Relaxed structures: Cu(001) on CaWO4(001) (scheelite structure)

The metal film is strained to fit the substrate, and the learned potential PET-MAD placed it. DFT then relaxed the substrate's upper half and the film's two nearest planes, with the rest of the film rigid.

The substrate's slab alone (8 Ca, 32 O and 8 W atoms), relaxed in r2SCAN+rVV10:
48
Lattice="5.2165 5.2165 0 -5.2165 5.2165 0 0 0 29.0761" pbc="T T F"
O -4.063 4.341 5.501
O 1.153 4.341 5.501
O -1.148 6.101 5.5
O 4.069 6.101 5.5
W 0.002 0.004 6.503
Ca -2.606 2.612 6.505
Ca 2.61 2.612 6.505
W 0.002 5.221 6.503
O 0.915 1.295 7.402
O -0.913 3.931 7.402
O 0.915 6.512 7.402
O -0.913 9.147 7.402
O -3.472 3.975 8.285
O 1.745 3.975 8.285
O -1.743 6.466 8.287
O 3.473 6.466 8.287
Ca 0.001 2.611 9.237
W -2.607 5.219 9.245
W 2.61 5.219 9.245
Ca 0.001 7.827 9.237
O -1.349 4.403 10.221
O 3.867 4.403 10.221
O -3.867 6.03 10.221
O 1.349 6.03 10.221
O -1.374 1.789 11.102
O 1.375 3.428 11.101
O -1.374 7.005 11.102
O 1.375 8.645 11.101
Ca 0.001 0.001 12.074
W -2.607 2.609 12.097
W 2.609 2.609 12.097
Ca 0.001 5.217 12.074
O -1.725 3.858 13.04
O 3.492 3.858 13.04
O -3.49 6.576 13.041
O 1.727 6.576 13.041
O -0.927 1.326 13.909
O 0.93 3.892 13.908
O -0.927 6.543 13.909
O 0.93 9.108 13.908
W 0.003 2.608 14.806
Ca -2.606 5.217 14.813
Ca 2.61 5.217 14.813
W 0.003 7.825 14.806
O 1.144 1.721 15.811
O -1.137 3.496 15.812
O 1.144 6.937 15.811
O -1.137 8.713 15.812

The strained film alone (36 Cu atoms), relaxed in r2SCAN+rVV10:
36
Lattice="5.2165 5.2165 0 -5.2165 5.2165 0 0 0 29.0761" pbc="T T F"
Cu -0.641 1.752 18.009
Cu -2.38 3.49 18.009
Cu 1.097 3.49 18.009
Cu -4.119 5.229 18.009
Cu -0.641 5.229 18.009
Cu 2.836 5.229 18.009
Cu -2.38 6.968 18.009
Cu 1.097 6.968 18.009
Cu -0.641 8.707 18.009
Cu 1.098 1.753 19.803
Cu -0.641 3.491 19.803
Cu 2.837 3.491 19.803
Cu -2.38 5.23 19.803
Cu 1.098 5.23 19.803
Cu 4.575 5.23 19.803
Cu -0.641 6.969 19.803
Cu 2.837 6.969 19.803
Cu 1.098 8.708 19.803
Cu -0.641 1.753 21.662
Cu -2.38 3.492 21.662
Cu 1.098 3.492 21.662
Cu -4.119 5.231 21.662
Cu -0.641 5.231 21.662
Cu 2.837 5.231 21.662
Cu -2.38 6.97 21.662
Cu 1.098 6.97 21.662
Cu -0.641 8.709 21.662
Cu 1.098 1.753 23.442
Cu -0.641 3.492 23.442
Cu 2.837 3.492 23.442
Cu -2.38 5.231 23.442
Cu 1.098 5.231 23.442
Cu 4.576 5.231 23.442
Cu -0.641 6.97 23.442
Cu 2.837 6.97 23.442
Cu 1.098 8.709 23.442
